Relaxed structures from a DFT study of the reaction In(CH3)3(g) + NH2* → NH(In(CH3)2)* + CH4(g) (exchange with a surface group; the two bonds swap partners) at a surface In atom on otherwise H-covered InN(0001)

They can include metastable forms and reference structures, such as a clean host or a free molecule. Learned potentials proposed many of the starting structures, and made any amorphous part.

A slab (B3F9H19In48N49), relaxed in r2SCAN+rVV10 with the first 45 atoms held:
128
Lattice="12.2549 0 0 -6.1275 10.6131 0 0 0 30" pbc="T T F"
F 3.507 1.156 6
F 9.5 2.459 6
F -0.753 3.46 6
F -2.62 4.693 6
F 3.373 5.997 6
F 5.375 6.998 6
F 3.507 8.231 6
F -2.754 9.535 6
F -0.753 10.536 6
B 4.085 0 6.457
B -2.042 3.538 6.457
B 4.085 7.075 6.457
H 10.213 0 6.987
H 1.021 1.769 6.987
H 7.149 1.769 6.987
H 4.085 3.538 6.987
H 1.021 5.307 6.987
H 7.149 5.307 6.987
H -2.043 7.075 6.987
H -5.106 8.844 6.987
H 1.021 8.844 6.987
N 4.085 0 7.997
N 10.213 0 7.997
N 1.021 1.769 7.997
N 7.149 1.769 7.997
N -2.042 3.538 7.997
N 4.085 3.538 7.997
N 1.021 5.307 7.997
N 7.149 5.307 7.997
N -2.043 7.075 7.997
N 4.085 7.075 7.997
N -5.106 8.844 7.997
N 1.021 8.844 7.997
In 2.042 0 8.685
In 8.17 0 8.685
In -1.021 1.769 8.685
In 5.106 1.769 8.685
In 2.042 3.538 8.685
In 8.17 3.538 8.685
In -1.021 5.307 8.685
In 5.106 5.307 8.685
In -4.085 7.075 8.685
In 2.042 7.075 8.685
In -1.021 8.844 8.685
In 5.106 8.844 8.685
N 5.11 1.774 10.846
N 11.231 1.766 10.849
N 2.036 3.537 10.826
N 8.171 3.553 10.844
N 5.108 5.308 10.847
N -4.081 7.077 10.834
N -1.018 8.831 10.836
N -4.1 10.609 10.836
N 2.045 10.596 10.822
N -1.022 5.321 10.851
N 2.041 7.08 10.855
N 5.112 8.838 10.851
In 1.022 1.764 11.547
In 7.169 1.766 11.512
In 4.079 3.545 11.537
In 1.021 5.308 11.547
In -2.05 10.599 11.519
In 4.085 10.605 11.542
In -2.038 3.546 11.555
In 7.146 5.316 11.557
In -2.044 7.086 11.574
In 4.085 7.073 11.572
In -5.103 8.842 11.562
In 1.009 8.844 11.566
N 7.201 1.754 13.644
N 1.026 1.764 13.693
N 4.065 3.535 13.685
N -2.034 3.554 13.742
N 1.026 5.302 13.696
N 7.137 5.32 13.713
N -2.05 7.105 13.729
N -5.091 8.839 13.71
N 0.991 8.856 13.718
N -2.059 10.595 13.671
N 4.08 10.596 13.688
N 4.086 7.063 13.77
In 5.142 1.751 14.269
In 2.042 0.002 14.429
In 11.244 1.735 14.371
In 2.026 3.531 14.427
In 8.139 3.537 14.377
In 5.111 5.254 14.425
In -1.002 5.357 14.401
In 1.997 7.086 14.401
In 5.135 8.867 14.406
In 2.048 10.604 14.437
In 8.168 7.076 14.471
In -1.04 8.871 14.484
N 5.232 1.767 16.361
N 11.22 1.732 16.537
N 8.154 3.558 16.55
N 2.019 0.016 16.575
N 2.017 3.521 16.569
N -0.987 5.368 16.58
N 1.989 7.087 16.573
N 8.158 7.063 16.599
N 5.131 8.851 16.579
N 2.064 10.594 16.561
N 5.082 5.216 16.651
N -1.059 8.911 16.655
In -2.025 3.558 16.875
In 4.069 7.063 16.911
In 4.076 0.151 17.204
In 4.063 3.357 17.199
In 7.182 1.75 17.304
In 0.984 1.763 17.377
In 1.044 5.293 17.406
In 7.166 5.312 17.423
In -2.067 7.113 17.425
In -5.078 8.843 17.404
In 1.008 8.884 17.413
In 4.064 10.6 17.399
N 3.906 1.761 18.816
H 7.011 1.804 19.041
H 10.249 0.01 19.129
H 0.87 1.814 19.111
H 1.12 5.275 19.14
H 1.055 8.844 19.147
H -5.089 8.883 19.139
H 7.092 5.223 19.155
H -2.035 7.034 19.158
H 4.752 1.764 19.385
H 3.117 1.758 19.458

A slab (B3C3F9H28In49N49), relaxed in r2SCAN+rVV10 with the first 45 atoms held:
141
Lattice="12.2549 0 0 -6.1275 10.6131 0 0 0 30" pbc="T T F"
F 3.507 1.156 6
F 9.5 2.459 6
F -0.753 3.46 6
F -2.62 4.693 6
F 3.373 5.997 6
F 5.375 6.998 6
F 3.507 8.231 6
F -2.754 9.535 6
F -0.753 10.536 6
B 4.085 0 6.457
B -2.042 3.538 6.457
B 4.085 7.075 6.457
H 10.213 0 6.987
H 1.021 1.769 6.987
H 7.149 1.769 6.987
H 4.085 3.538 6.987
H 1.021 5.307 6.987
H 7.149 5.307 6.987
H -2.043 7.075 6.987
H -5.106 8.844 6.987
H 1.021 8.844 6.987
N 4.085 0 7.997
N 10.213 0 7.997
N 1.021 1.769 7.997
N 7.149 1.769 7.997
N -2.042 3.538 7.997
N 4.085 3.538 7.997
N 1.021 5.307 7.997
N 7.149 5.307 7.997
N -2.043 7.075 7.997
N 4.085 7.075 7.997
N -5.106 8.844 7.997
N 1.021 8.844 7.997
In 2.042 0 8.685
In 8.17 0 8.685
In -1.021 1.769 8.685
In 5.106 1.769 8.685
In 2.042 3.538 8.685
In 8.17 3.538 8.685
In -1.021 5.307 8.685
In 5.106 5.307 8.685
In -4.085 7.075 8.685
In 2.042 7.075 8.685
In -1.021 8.844 8.685
In 5.106 8.844 8.685
N 5.109 1.775 10.847
N 2.038 3.54 10.831
N 8.17 3.556 10.845
N 5.112 5.306 10.839
N -4.086 7.079 10.835
N -1.017 8.833 10.837
N 5.115 8.841 10.842
N -4.103 10.606 10.838
N 2.049 10.595 10.823
N 11.23 1.763 10.852
N -1.019 5.319 10.858
N 2.038 7.079 10.85
In 1.023 1.764 11.542
In 7.17 1.765 11.505
In 4.084 3.551 11.541
In -2.053 10.6 11.518
In -2.04 3.542 11.552
In 1.026 5.313 11.558
In 7.141 5.319 11.564
In -2.049 7.087 11.566
In 4.089 7.075 11.551
In 1.011 8.842 11.568
In 7.145 8.841 11.575
In 4.089 10.596 11.551
N 7.202 1.754 13.637
N 1.027 1.762 13.692
N -2.039 3.545 13.747
N 4.077 3.549 13.69
N 1.037 5.312 13.719
N 7.126 5.328 13.719
N -2.056 7.107 13.724
N 4.094 7.066 13.716
N 7.148 8.836 13.724
N 0.998 8.853 13.72
N -2.063 10.596 13.673
N 4.089 10.576 13.697
In 5.143 1.755 14.256
In 11.244 1.72 14.365
In 2.041 3.521 14.402
In 8.123 3.544 14.367
In -1.011 5.357 14.366
In 2.053 7.102 14.413
In -4.094 10.606 14.426
In 2.053 10.607 14.426
In 5.092 5.297 14.465
In 8.163 7.078 14.474
In 5.114 8.826 14.46
In -1.036 8.869 14.468
N 5.239 1.758 16.349
N 11.227 1.726 16.536
N 8.147 3.556 16.544
N 2.013 0.024 16.58
N 2.037 3.511 16.569
N 5.078 5.24 16.642
N -1.012 5.361 16.566
N 2.033 7.111 16.561
N 8.164 7.064 16.609
N 5.12 8.819 16.604
N -1.069 8.909 16.645
N 2.071 10.599 16.554
In -2.038 3.539 16.849
In 4.073 0.155 17.182
In 4.107 3.377 17.174
In 1.054 5.32 17.16
In 7.186 1.744 17.296
In 4.088 7.068 17.343
In 0.984 1.762 17.373
In 7.144 5.309 17.406
In -2.074 7.12 17.418
In -5.096 8.844 17.398
In 1.008 8.88 17.358
In 4.076 10.576 17.387
N 3.915 1.774 18.798
H 7.003 1.801 19.037
H 10.226 0.029 19.125
H 0.867 1.909 19.113
H 7.118 5.224 19.148
H 1.011 5.28 19.068
H -5.04 8.894 19.141
H 1.029 8.852 19.105
H -1.933 6.994 19.154
H 3.13 1.773 19.445
H 4.764 1.765 19.362
C 3.707 6.805 19.513
H 3.655 5.714 19.599
H 2.757 7.335 19.646
H 4.459 7.189 20.198
In 1.578 5.565 20.861
H 3.526 3.667 20.991
H 0.328 7.956 20.977
H 1.935 2.909 21.222
C 2.561 3.761 21.487
C 0.468 7.176 21.722
H -0.504 6.802 22.042
H 2.715 3.775 22.566
H 1.006 7.571 22.582

A slab (B3C3F9H28In49N49), relaxed in r2SCAN+rVV10 with the first 45 atoms held:
141
Lattice="12.2549 0 0 -6.1275 10.6131 0 0 0 30" pbc="T T F"
F 3.507 1.156 6
F 9.5 2.459 6
F -0.753 3.46 6
F -2.62 4.693 6
F 3.373 5.997 6
F 5.375 6.998 6
F 3.507 8.231 6
F -2.754 9.535 6
F -0.753 10.536 6
B 4.085 0 6.457
B -2.042 3.538 6.457
B 4.085 7.075 6.457
H 10.213 0 6.987
H 1.021 1.769 6.987
H 7.149 1.769 6.987
H 4.085 3.538 6.987
H 1.021 5.307 6.987
H 7.149 5.307 6.987
H -2.043 7.075 6.987
H -5.106 8.844 6.987
H 1.021 8.844 6.987
N 4.085 0 7.997
N 10.213 0 7.997
N 1.021 1.769 7.997
N 7.149 1.769 7.997
N -2.042 3.538 7.997
N 4.085 3.538 7.997
N 1.021 5.307 7.997
N 7.149 5.307 7.997
N -2.043 7.075 7.997
N 4.085 7.075 7.997
N -5.106 8.844 7.997
N 1.021 8.844 7.997
In 2.042 0 8.685
In 8.17 0 8.685
In -1.021 1.769 8.685
In 5.106 1.769 8.685
In 2.042 3.538 8.685
In 8.17 3.538 8.685
In -1.021 5.307 8.685
In 5.106 5.307 8.685
In -4.085 7.075 8.685
In 2.042 7.075 8.685
In -1.021 8.844 8.685
In 5.106 8.844 8.685
N 5.114 1.775 10.847
N 11.234 1.765 10.844
N 2.033 3.537 10.831
N 8.167 3.554 10.834
N -1.02 5.325 10.842
N 5.112 5.308 10.85
N -4.078 7.072 10.834
N -1.019 8.828 10.836
N -4.1 10.612 10.841
N 2.045 10.601 10.823
N 2.039 7.078 10.857
N 5.11 8.839 10.852
In 7.174 1.774 11.522
In -2.041 3.549 11.533
In 4.079 3.544 11.534
In -2.045 10.6 11.515
In 4.085 10.609 11.545
In 1.016 1.765 11.557
In 1.012 5.309 11.553
In 7.152 5.31 11.567
In -2.042 7.08 11.584
In 4.084 7.072 11.569
In -5.101 8.836 11.553
In 1.009 8.846 11.56
N 1.012 1.766 13.712
N 7.213 1.773 13.655
N 4.067 3.535 13.686
N -2.039 3.561 13.688
N 1.006 5.302 13.704
N 7.151 5.309 13.723
N -2.047 7.09 13.737
N -5.089 8.831 13.703
N 0.99 8.858 13.712
N -2.047 10.596 13.672
N 4.08 10.606 13.691
N 4.085 7.062 13.771
In 5.155 1.755 14.266
In 11.204 1.778 14.387
In 2.027 3.541 14.404
In 8.186 3.541 14.433
In -1.031 5.318 14.449
In 5.123 5.255 14.413
In 1.99 7.085 14.387
In 5.134 8.873 14.388
In -4.08 10.606 14.393
In 2.043 10.609 14.426
In -4.084 7.071 14.473
In -1.039 8.857 14.477
N 5.235 1.772 16.364
N 11.184 1.767 16.53
N 2.019 3.528 16.572
N 8.189 3.565 16.574
N 5.08 5.218 16.644
N -1.011 5.349 16.588
N 1.991 7.096 16.561
N 8.156 7.066 16.608
N 5.138 8.846 16.565
N -4.089 10.607 16.556
N 2.057 10.597 16.554
N -1.055 8.91 16.653
In 4.068 7.062 16.888
In 4.093 0.148 17.186
In 0.962 1.747 17.155
In 4.071 3.366 17.183
In 7.199 1.772 17.295
In -2.039 3.574 17.322
In 4.069 10.607 17.34
In 1.01 5.317 17.365
In 7.171 5.296 17.414
In -2.055 7.098 17.413
In -5.08 8.83 17.393
In 1.011 8.89 17.405
N 3.893 1.77 18.808
H 7.002 1.769 19.04
H 0.83 1.612 19.057
H 1.16 5.269 19.104
H 1.066 8.836 19.143
H -5.105 8.987 19.132
H 4.14 10.607 19.08
H 7.055 5.267 19.153
H -2.051 7.072 19.156
H 4.75 1.774 19.363
H 3.122 1.781 19.471
C -1.707 3.343 19.507
H 10.465 2.255 19.619
H -0.708 3.774 19.637
H 9.841 3.845 20.164
H 1.92 4.022 20.795
In 0.228 1.882 20.854
H 5.563 9.932 21.145
H 10.339 0.385 21.561
C 1.597 3.364 21.599
C 11.408 0.224 21.678
H 2.46 2.864 22.04
H 1.107 3.958 22.37
H 11.657 0.13 22.735

A slab (B3C3F9H28In49N49), relaxed in r2SCAN+rVV10 with the first 45 atoms held:
141
Lattice="12.2549 0 0 -6.1275 10.6131 0 0 0 30" pbc="T T F"
F 3.507 1.156 6
F 9.5 2.459 6
F -0.753 3.46 6
F -2.62 4.693 6
F 3.373 5.997 6
F 5.375 6.998 6
F 3.507 8.231 6
F -2.754 9.535 6
F -0.753 10.536 6
B 4.085 0 6.457
B -2.042 3.538 6.457
B 4.085 7.075 6.457
H 10.213 0 6.987
H 1.021 1.769 6.987
H 7.149 1.769 6.987
H 4.085 3.538 6.987
H 1.021 5.307 6.987
H 7.149 5.307 6.987
H -2.043 7.075 6.987
H -5.106 8.844 6.987
H 1.021 8.844 6.987
N 4.085 0 7.997
N 10.213 0 7.997
N 1.021 1.769 7.997
N 7.149 1.769 7.997
N -2.042 3.538 7.997
N 4.085 3.538 7.997
N 1.021 5.307 7.997
N 7.149 5.307 7.997
N -2.043 7.075 7.997
N 4.085 7.075 7.997
N -5.106 8.844 7.997
N 1.021 8.844 7.997
In 2.042 0 8.685
In 8.17 0 8.685
In -1.021 1.769 8.685
In 5.106 1.769 8.685
In 2.042 3.538 8.685
In 8.17 3.538 8.685
In -1.021 5.307 8.685
In 5.106 5.307 8.685
In -4.085 7.075 8.685
In 2.042 7.075 8.685
In -1.021 8.844 8.685
In 5.106 8.844 8.685
N 5.109 1.772 10.845
N 11.232 1.766 10.848
N 2.037 3.534 10.826
N 8.17 3.552 10.843
N 5.109 5.308 10.847
N -4.081 7.078 10.834
N -1.018 8.832 10.836
N -4.099 10.608 10.835
N 2.043 10.597 10.824
N -1.024 5.321 10.85
N 2.041 7.083 10.855
N 5.114 8.84 10.85
In 1.023 1.761 11.549
In 7.166 1.767 11.515
In 4.08 3.542 11.538
In 1.021 5.307 11.538
In -2.051 10.599 11.524
In 4.084 10.605 11.541
In -2.039 3.544 11.552
In 7.147 5.316 11.556
In -2.044 7.088 11.576
In 4.087 7.075 11.567
In -5.101 8.843 11.567
In 1.006 8.846 11.57
N 7.196 1.756 13.648
N 1.026 1.757 13.694
N 4.068 3.532 13.685
N -2.037 3.55 13.738
N 1.027 5.301 13.684
N 7.141 5.321 13.712
N -2.05 7.106 13.731
N -5.088 8.842 13.715
N 0.986 8.857 13.726
N -2.061 10.593 13.676
N 4.079 10.597 13.687
N 4.089 7.067 13.764
In 5.138 1.746 14.285
In 2.045 0.002 14.448
In 11.244 1.735 14.373
In 2.025 3.528 14.417
In 8.138 3.537 14.381
In 5.112 5.257 14.416
In -1.001 5.353 14.389
In 2.001 7.081 14.385
In 5.136 8.87 14.406
In 2.048 10.609 14.433
In -4.087 7.077 14.476
In -1.048 8.873 14.496
N 5.222 1.764 16.375
N 11.217 1.731 16.538
N 2.019 0.016 16.597
N 2.013 3.521 16.55
N 8.152 3.557 16.555
N 5.089 5.231 16.637
N -0.982 5.36 16.559
N 1.995 7.078 16.558
N 8.161 7.067 16.604
N 5.133 8.859 16.578
N 2.065 10.598 16.562
N -1.072 8.916 16.677
In -2.025 3.558 16.877
In 4.074 7.071 16.906
In 4.062 3.389 17.189
In 4.06 0.174 17.274
In 7.172 1.753 17.31
In 1.006 8.875 17.336
In 0.983 1.772 17.381
In 1.041 5.284 17.394
In 7.168 5.316 17.427
In -2.065 7.095 17.427
In -5.078 8.842 17.42
In 4.068 10.603 17.406
N 3.883 1.887 18.813
H 6.997 1.767 19.046
H 0.849 1.834 19.112
H 1.14 5.278 19.122
H -2.004 6.86 19.142
H 1.156 8.764 19.106
H 4.091 10.61 19.136
H 7.082 5.222 19.157
H 7.13 8.85 19.153
H -1.612 9.554 19.326
H 4.727 1.862 19.384
H 3.096 1.9 19.457
C -1.632 9.59 20.425
H -2.427 8.914 20.741
H -1.868 10.602 20.75
H 7.816 0.739 21.132
In 0.365 8.928 21.091
H -0.169 6.226 21.163
H 1.558 6.466 21.487
C 0.556 6.848 21.686
H 2.802 10.08 21.664
C 1.778 10.448 21.734
H 7.706 0.093 22.777
H 0.371 6.772 22.76

A slab (B3C2F9H24In49N49), relaxed in r2SCAN+rVV10 with the first 45 atoms held:
136
Lattice="12.2549 0 0 -6.1275 10.6131 0 0 0 30" pbc="T T F"
F 3.507 1.156 6
F 9.5 2.459 6
F -0.753 3.46 6
F -2.62 4.693 6
F 3.373 5.997 6
F 5.375 6.998 6
F 3.507 8.231 6
F -2.754 9.535 6
F -0.753 10.536 6
B 4.085 0 6.457
B -2.042 3.538 6.457
B 4.085 7.075 6.457
H 10.213 0 6.987
H 1.021 1.769 6.987
H 7.149 1.769 6.987
H 4.085 3.538 6.987
H 1.021 5.307 6.987
H 7.149 5.307 6.987
H -2.043 7.075 6.987
H -5.106 8.844 6.987
H 1.021 8.844 6.987
N 4.085 0 7.997
N 10.213 0 7.997
N 1.021 1.769 7.997
N 7.149 1.769 7.997
N -2.042 3.538 7.997
N 4.085 3.538 7.997
N 1.021 5.307 7.997
N 7.149 5.307 7.997
N -2.043 7.075 7.997
N 4.085 7.075 7.997
N -5.106 8.844 7.997
N 1.021 8.844 7.997
In 2.042 0 8.685
In 8.17 0 8.685
In -1.021 1.769 8.685
In 5.106 1.769 8.685
In 2.042 3.538 8.685
In 8.17 3.538 8.685
In -1.021 5.307 8.685
In 5.106 5.307 8.685
In -4.085 7.075 8.685
In 2.042 7.075 8.685
In -1.021 8.844 8.685
In 5.106 8.844 8.685
N 5.11 1.774 10.846
N 11.232 1.766 10.849
N 2.035 3.537 10.824
N 8.172 3.554 10.845
N 5.109 5.31 10.846
N -4.08 7.076 10.835
N -1.017 8.831 10.834
N -4.102 10.609 10.835
N 2.045 10.596 10.824
N -1.022 5.323 10.851
N 2.042 7.08 10.856
N 5.112 8.837 10.851
In 1.024 1.764 11.548
In 7.169 1.766 11.512
In 4.078 3.547 11.534
In 1.021 5.308 11.546
In -2.051 10.597 11.516
In 4.087 10.604 11.54
In -2.036 3.547 11.553
In 7.144 5.317 11.559
In -2.044 7.087 11.577
In 4.086 7.072 11.575
In -5.103 8.842 11.563
In 1.007 8.843 11.566
N 7.202 1.754 13.648
N 1.029 1.764 13.692
N 4.061 3.539 13.678
N -2.029 3.556 13.742
N 1.025 5.301 13.694
N 7.135 5.321 13.718
N -2.048 7.111 13.733
N -5.092 8.84 13.71
N 0.987 8.853 13.72
N -2.062 10.593 13.665
N 4.084 10.593 13.687
N 4.089 7.058 13.775
In 5.131 1.752 14.255
In 2.043 0.002 14.435
In 11.248 1.734 14.371
In 2.027 3.531 14.432
In 8.145 3.541 14.366
In 5.108 5.246 14.44
In -1 5.363 14.402
In 1.999 7.082 14.398
In 5.136 8.863 14.411
In 2.052 10.597 14.422
In -4.086 7.08 14.471
In -1.043 8.881 14.498
N 5.221 1.772 16.34
N 11.222 1.73 16.535
N 8.163 3.562 16.55
N 2.014 0.012 16.575
N 2.012 3.526 16.568
N -0.993 5.376 16.582
N 1.989 7.082 16.566
N 8.158 7.066 16.598
N 5.125 8.848 16.586
N 2.069 10.586 16.556
N 5.079 5.204 16.67
N -1.062 8.928 16.67
In -2.011 3.559 16.875
In 4.067 7.055 16.918
In 7.173 1.748 17.187
In 4.067 0.172 17.259
In 4.053 3.339 17.256
In 0.996 1.764 17.382
In 1.042 5.291 17.405
In 7.167 5.319 17.421
In -2.07 7.124 17.429
In -5.079 8.846 17.405
In 1.006 8.873 17.408
In 4.071 10.602 17.4
N 3.929 1.76 18.81
H 6.977 1.786 19.007
H 10.206 0.033 19.133
H 0.81 1.818 19.112
H 1.107 5.288 19.14
H 1.138 8.829 19.135
H -5.099 8.872 19.141
H 7.178 5.211 19.15
H -2.034 7.047 19.163
H 3.042 1.758 19.319
In 5.467 1.743 20.384
H -0.958 9.635 20.475
H 5.09 4.443 20.567
C 5.552 3.72 21.242
C -0.544 10.357 21.18
H 6.579 4.031 21.426
H 0.487 10.078 21.391
H -1.12 10.311 22.105
H 5.006 3.725 22.186
